Relaxed surfaces of Th2Ir2In (P4/mbm)

Miller indices refer to the conventional cell with roughly a = 7.8 Å, c = 3.8 Å. A slab's termination, or an adsorbate's site, needn't be the most stable one. Unless it was free, the lattice is the bulk crystal's, which may come from another functional.

A (201) slab with C added as an adsorbate (1 C, 6 In, 12 Ir and 12 Th atoms), relaxed in RPBE with the first 16 atoms held:
31
Lattice="7.9097 0 0 0 10.9783 0 0 0 22.5748" pbc="T T F"
Ir 6.648 0.615 6.977
Th 5.188 3.081 6.972
Ir 5.217 6.104 6.977
Th 6.677 8.57 6.972
In 0.029 5.263 7.24
In 3.926 10.752 7.24
Th 1.281 2 7.798
Th 2.674 7.489 7.798
Ir 2.838 4.421 7.861
Ir 1.117 9.91 7.861
Ir 6.833 3.145 9.277
Ir 5.032 8.634 9.277
Th 6.484 0.16 9.694
Th 5.381 5.649 9.694
In 3.955 2.43 10.037
In 0 7.919 10.037
Th 1.429 4.7 10.365
Th 2.489 10.164 10.472
Ir 1.122 1.722 10.773
Ir 2.857 7.19 10.797
Ir 5.136 0.578 12.323
Th 6.619 2.981 12.257
Ir 6.724 5.889 12.263
Th 5.192 8.285 12.256
In 3.942 5.103 12.831
In 7.659 10.692 12.927
Ir 1.217 4.329 13.135
Th 1.17 7.211 13.137
Th 2.626 1.862 13.155
C 3.977 10.307 13.204
Ir 2.182 9.814 13.447

A (201) slab with C added as an adsorbate (1 C, 6 In, 12 Ir and 12 Th atoms), relaxed in RPBE with the first 16 atoms held:
31
Lattice="7.9097 0 0 0 10.9783 0 0 0 22.5748" pbc="T T F"
Ir 6.648 0.615 6.977
Th 5.188 3.081 6.972
Ir 5.217 6.104 6.977
Th 6.677 8.57 6.972
In 0.029 5.263 7.24
In 3.926 10.752 7.24
Th 1.281 2 7.798
Th 2.674 7.489 7.798
Ir 2.838 4.421 7.861
Ir 1.117 9.91 7.861
Ir 6.833 3.145 9.277
Ir 5.032 8.634 9.277
Th 6.484 0.16 9.694
Th 5.381 5.649 9.694
In 3.955 2.43 10.037
In 0 7.919 10.037
Th 2.533 10.183 10.314
Th 1.44 4.715 10.371
Ir 1.136 1.738 10.764
Ir 2.82 7.251 10.855
Ir 6.758 5.88 12.222
Th 6.638 2.86 12.315
Th 5.24 8.332 12.276
Ir 5.399 0.37 12.624
In 3.997 5.056 12.826
In 0.071 10.54 12.755
Th 2.717 1.863 13.126
Ir 1.227 4.248 13.146
Ir 2.572 9.543 13.127
Th 1.179 7.069 13.213
C 4.01 10.604 13.721

A (201) slab (6 In, 12 Ir and 12 Th atoms), relaxed in RPBE with the first 16 atoms held:
30
Lattice="7.9097 0 0 0 10.9783 0 0 0 22.5748" pbc="T T F"
Ir 6.648 0.615 6.977
Th 5.188 3.081 6.972
Ir 5.217 6.104 6.977
Th 6.677 8.57 6.972
In 0.029 5.263 7.24
In 3.926 10.752 7.24
Th 1.281 2 7.798
Th 2.674 7.489 7.798
Ir 2.838 4.421 7.861
Ir 1.117 9.91 7.861
Ir 6.833 3.145 9.277
Ir 5.032 8.634 9.277
Th 6.484 0.16 9.694
Th 5.381 5.649 9.694
In 3.955 2.43 10.037
In 0 7.919 10.037
Th 1.425 4.699 10.379
Th 2.53 10.189 10.379
Ir 1.074 1.714 10.8
Ir 2.883 7.203 10.802
Ir 5.069 0.434 12.212
Ir 6.798 5.927 12.211
Th 6.627 2.854 12.283
Th 5.239 8.344 12.281
In 3.98 5.081 12.828
In 7.886 10.571 12.828
Th 2.723 1.783 13.101
Ir 1.251 4.236 13.097
Th 1.233 7.272 13.1
Ir 2.704 9.724 13.095
